Relaxed crystal structures

Lu5NiPb3 (P63/mcm), relaxed in r2SCAN:
{"group": "P6_3/mcm", "cell": {"a": 8.919, "c": 6.531}, "sites": [["Lu", "4d", "1/3", "2/3", 0], ["Lu", "6g", 0.2365, 0, 0.25], ["Ni", "2b", 0, 0, 0], ["Pb", "6g", 0.6003, 0, 0.25]]}

Ni3Pb2S2 (R-3m), relaxed in r2SCAN:
{"group": "R-3m", "cell": {"a": 5.635, "c": 13.581}, "sites": [["Pb", "3a", 0, 0, 0], ["Pb", "3b", 0, 0, 0.5], ["Ni", "9d", 0.5, 0, 0.5], ["S", "6c", 0, 0, 0.2721]]}

NiPb (P63/mmc), relaxed in r2SCAN:
{"group": "P6_3/mmc", "cell": {"a": 4.104, "c": 5.118}, "sites": [["Ni", "2a", 0, 0, 0], ["Pb", "2c", "1/3", "2/3", 0.25]]}

Ni3Pb2Se2 (R-3m), relaxed in r2SCAN:
{"group": "R-3m", "cell": {"a": 5.655, "c": 14.332}, "sites": [["Pb", "3a", 0, 0, 0], ["Pb", "3b", 0, 0, 0.5], ["Ni", "9d", 0.5, 0, 0.5], ["Se", "6c", 0, 0, 0.2782]]}

Li2NiPb (F-43m), relaxed in r2SCAN:
{"group": "F-43m", "cell": {"a": 6.251}, "sites": [["Pb", "4a", 0, 0, 0], ["Li", "4b", 0.5, 0.5, 0.5], ["Ni", "4c", 0.25, 0.25, 0.25], ["Li", "4d", 0.75, 0.75, 0.75]]}

Lu2Ni2Zn15 (R-3m), relaxed in r2SCAN:
{"group": "R-3m", "cell": {"a": 8.72, "c": 12.742}, "sites": [["Lu", "6c", 0, 0, 0.3309], ["Ni", "6c", 0, 0, 0.1033], ["Zn", "9d", 0.5, 0, 0.5], ["Zn", "18f", 0.2863, 0, 0], ["Zn", "18h", 0.4983, 0.5017, 0.1504]]}

LuNiIn4 (Cmcm), relaxed in r2SCAN:
{"group": "Cmcm", "cell": {"a": 4.323, "b": 16.088, "c": 7.365}, "sites": [["Lu", "4c", 0, 0.1278, 0.25], ["Ni", "4c", 0, 0.7699, 0.25], ["In", "8f", 0, 0.3144, 0.0484], ["In", "4c", 0, 0.9312, 0.25], ["In", "4b", 0, 0.5, 0]]}

LuNiCd4 (Cmcm), relaxed in r2SCAN:
{"group": "Cmcm", "cell": {"a": 3.854, "b": 16.109, "c": 7.896}, "sites": [["Lu", "4c", 0, 0.1284, 0.25], ["Ni", "4c", 0, 0.7489, 0.25], ["Cd", "8f", 0, 0.3159, 0.0563], ["Cd", "4c", 0, 0.9251, 0.25], ["Cd", "4b", 0, 0.5, 0]]}

LuNiCd5 (Cmcm), relaxed in r2SCAN:
{"group": "Cmcm", "cell": {"a": 3.955, "b": 9.845, "c": 14.407}, "sites": [["Lu", "4c", 0, 0.8798, 0.25], ["Ni", "4c", 0, 0.1852, 0.25], ["Cd", "8f", 0, 0.5875, 0.1434], ["Cd", "8f", 0, 0.2963, 0.0784], ["Cd", "4a", 0, 0, 0]]}

LuNiCd7 (Cmcm), relaxed in r2SCAN:
{"group": "Cmcm", "cell": {"a": 4.146, "b": 9.957, "c": 17.725}, "sites": [["Lu", "4c", 0, 0.1825, 0.25], ["Ni", "4c", 0, 0.4848, 0.25], ["Cd", "8f", 0, 0.8921, 0.1666], ["Cd", "8f", 0, 0.6016, 0.116], ["Cd", "8f", 0, 0.2961, 0.0585], ["Cd", "4a", 0, 0, 0]]}

LuNiCd5 (Cmcm), relaxed in r2SCAN:
{"group": "Cmcm", "cell": {"a": 3.595, "b": 40.824, "c": 3.952}, "sites": [["Lu", "4c", 0, 0.4634, 0.25], ["Ni", "4c", 0, 0.0175, 0.25], ["Cd", "4c", 0, 0.0833, 0.25], ["Cd", "4c", 0, 0.3805, 0.25], ["Cd", "4c", 0, 0.1578, 0.25], ["Cd", "4c", 0, 0.3056, 0.25], ["Cd", "4c", 0, 0.2317, 0.25]]}

LuNiCd5 (C2/m), relaxed in r2SCAN:
{"group": "C2/m", "cell": {"a": 9.716, "b": 4.094, "c": 14.294, "beta": 98.59}, "sites": [["Lu", "4i", 0.5946, 0, 0.136], ["Ni", "4i", 0.2965, 0, 0.1419], ["Cd", "4i", 0.8619, 0, 0.0294], ["Cd", "4i", 0.913, 0, 0.2448], ["Cd", "4i", 0.2182, 0, 0.3115], ["Cd", "4i", 0.5354, 0, 0.3883], ["Cd", "4i", 0.8439, 0, 0.4623]]}
